Relaxed crystal structures

MgTeO4 (P2/c), relaxed in HSE06:
{"group": "P2/c", "cell": {"a": 4.694, "b": 5.597, "c": 5.026, "beta": 93.33}, "sites": [["Mg", "2e", 0, 0.1513, 0.25], ["Te", "2f", 0.5, 0.6645, 0.25], ["O", "4g", 0.2403, 0.1253, 0.5959], ["O", "4g", 0.2845, 0.3952, 0.0656]]}

MgTeO4 (P21/c), relaxed in HSE06:
{"group": "P2_1/c", "cell": {"a": 6.157, "b": 4.675, "c": 5.537, "beta": 123.29}, "sites": [["Te", "2a", 0, 0, 0], ["Mg", "2b", 0.5, 0, 0], ["O", "4e", 0.143, 0.282, 0.3147], ["O", "4e", 0.6795, 0.3245, 0.3117]]}

Mg3(BO3)2 (Pnnm), relaxed in HSE06:
{"group": "Pnnm", "cell": {"a": 4.495, "b": 5.393, "c": 8.418}, "sites": [["Mg", "2a", 0, 0, 0], ["Mg", "4f", 0, 0.5, 0.187], ["B", "4g", 0.4532, 0.2559, 0], ["O", "4g", 0.2518, 0.679, 0], ["O", "8h", 0.202, 0.7044, 0.3614]]}

MgZn4O5 (C2/m), relaxed in HSE06:
{"group": "C2/m", "cell": {"a": 9.989, "b": 3.015, "c": 7.377, "beta": 119.52}, "sites": [["Zn", "4i", 0.1985, 0, 0.801], ["Zn", "4i", 0.3983, 0, 0.5982], ["Mg", "2a", 0, 0, 0], ["O", "2c", 0, 0, 0.5], ["O", "4i", 0.199, 0, 0.2974], ["O", "4i", 0.4022, 0, 0.0979]]}
